Relaxed structures from a DFT study of the aqueous equilibrium [HfCl(OH)5]²⁻ + Cl⁻ + H⁺ ⇌ [HfCl2(OH)4]²⁻ + H2O

They can include metastable forms and fragments. Learned potentials proposed many of the starting structures.

A dissolved species (2 Cl, 4 H, 1 Hf and 4 O atoms, charge -2, singlet), relaxed in B3LYP-D4 in a continuum of water:
11
pbc="F F F"
Hf -0.072 0.042 0.057
Cl -0.348 -0.752 2.572
Cl -0.483 -2.452 -0.75
O 0.123 0.798 -1.842
O -2.127 0.197 -0.117
O 0.251 1.892 0.872
O 1.912 -0.558 0.092
H 1.02 0.867 -2.198
H -2.687 -0.551 -0.362
H 0.249 1.974 1.836
H 2.163 -1.456 -0.161

A dissolved species (2 Cl, 4 H, 1 Hf and 4 O atoms, charge -2, singlet), relaxed in B3LYP-D4 in a continuum of water:
11
pbc="F F F"
Hf -0.028 0.18 -0.141
Cl -0.306 1.443 -2.444
Cl 2.205 -0.97 -1.059
O -0.931 -1.494 -0.963
O -1.759 1.127 0.406
O 0.146 -0.747 1.689
O 1.277 1.646 0.509
H -0.411 -2.158 -1.436
H -2.092 0.961 1.299
H -0.327 -1.584 1.799
H 2.227 1.596 0.342

A dissolved species with 12 outer waters (2 Cl, 28 H, 1 Hf and 16 O atoms, charge -2, singlet), relaxed in B3LYP-D4 in a continuum of water:
47
pbc="F F F"
Hf 0.395 0.498 -0.408
Cl 1.672 -1.307 1.22
Cl 1.618 2.373 1.062
O -1.03 0.391 1.093
O -0.502 1.974 -1.463
O 2.121 0.383 -1.51
O -0.502 -0.996 -1.477
H 2.992 0.049 -1.23
H -0.716 2.837 -1.053
H -0.801 0.153 2.008
H -0.125 -1.173 -2.354
O 1.303 -0.336 -4.007
H 0.576 0.319 -4.128
H 1.683 -0.098 -3.121
O -0.895 4.301 0.176
H -1.476 3.8 0.802
H 0 4.056 0.476
O -0.296 -3.805 1.596
H 0.178 -4.642 1.72
H 0.401 -3.125 1.473
O -3.236 -1.222 1.082
H -2.493 -0.568 1.03
H -2.941 -1.93 0.464
O -0.182 -0.497 3.822
H -0.882 -1.191 3.717
H 0.563 -0.815 3.278
O 3.191 0.081 -5.94
H 3.358 1.035 -5.953
H 2.506 -0.044 -5.234
O -0.135 2.324 3.809
H -0.226 1.35 3.894
H 0.446 2.423 3.027
O -2.063 -2.437 3.309
H -1.462 -3.04 2.819
H -2.58 -2.003 2.588
O -2.286 2.665 1.926
H -1.938 1.834 1.511
H -1.71 2.732 2.717
O -1.97 -3.085 -0.579
H -1.421 -2.344 -0.95
H -1.407 -3.465 0.127
O 4.457 -0.838 -0.303
H 3.762 -1.07 0.345
H 5.013 -0.191 0.159
O -0.7 1.613 -4.115
H -0.685 1.79 -3.134
H -1.579 1.244 -4.29

A dissolved species with 12 outer waters (2 Cl, 28 H, 1 Hf and 16 O atoms, charge -2, singlet), relaxed in B3LYP-D4 in a continuum of water:
47
pbc="F F F"
Hf 0.565 0.183 0.119
Cl 1.56 -2.15 1.044
Cl 1.44 1.176 2.461
O -1.175 -0.428 1.038
O -0.123 2.059 -0.327
O 2.512 0.563 -0.522
O 0.12 -0.668 -1.668
H 3.298 0.428 0.029
H 0.529 2.604 -0.814
H -1.184 -1.082 1.767
H 0.848 -0.767 -2.311
O 2.787 -0.796 -2.899
H 2.862 -1.719 -2.573
H 2.795 -0.261 -2.067
O -0.947 -2.17 3.287
H -0.035 -2.319 2.985
H -0.909 -1.339 3.819
O -2.867 -2.091 -4.816
H -2.539 -2.973 -4.587
H -2.684 -1.54 -4.014
O -2.619 1.402 2.51
H -2.17 0.761 1.906
H -2.158 2.248 2.309
O -0.932 0.352 4.483
H -0.107 0.62 4.029
H -1.628 0.75 3.907
O 2.265 3.037 -1.648
H 2.726 3.69 -1.102
H 2.49 2.16 -1.243
O -3.473 -1.165 -0.204
H -3.563 -2.116 -0.044
H -2.632 -0.905 0.259
O -1.009 3.576 1.741
H -0.298 3.488 2.395
H -0.678 3.048 0.966
O -2.477 2.209 -1.777
H -2.523 1.308 -2.161
H -1.645 2.184 -1.246
O 4.215 -0.414 1.903
H 3.654 -1.173 1.653
H 3.561 0.207 2.278
O -2.385 -0.5 -2.644
H -2.879 -0.812 -1.848
H -1.434 -0.576 -2.36
O 2.775 -3.349 -1.695
H 2.42 -3.04 -0.835
H 3.653 -3.701 -1.483
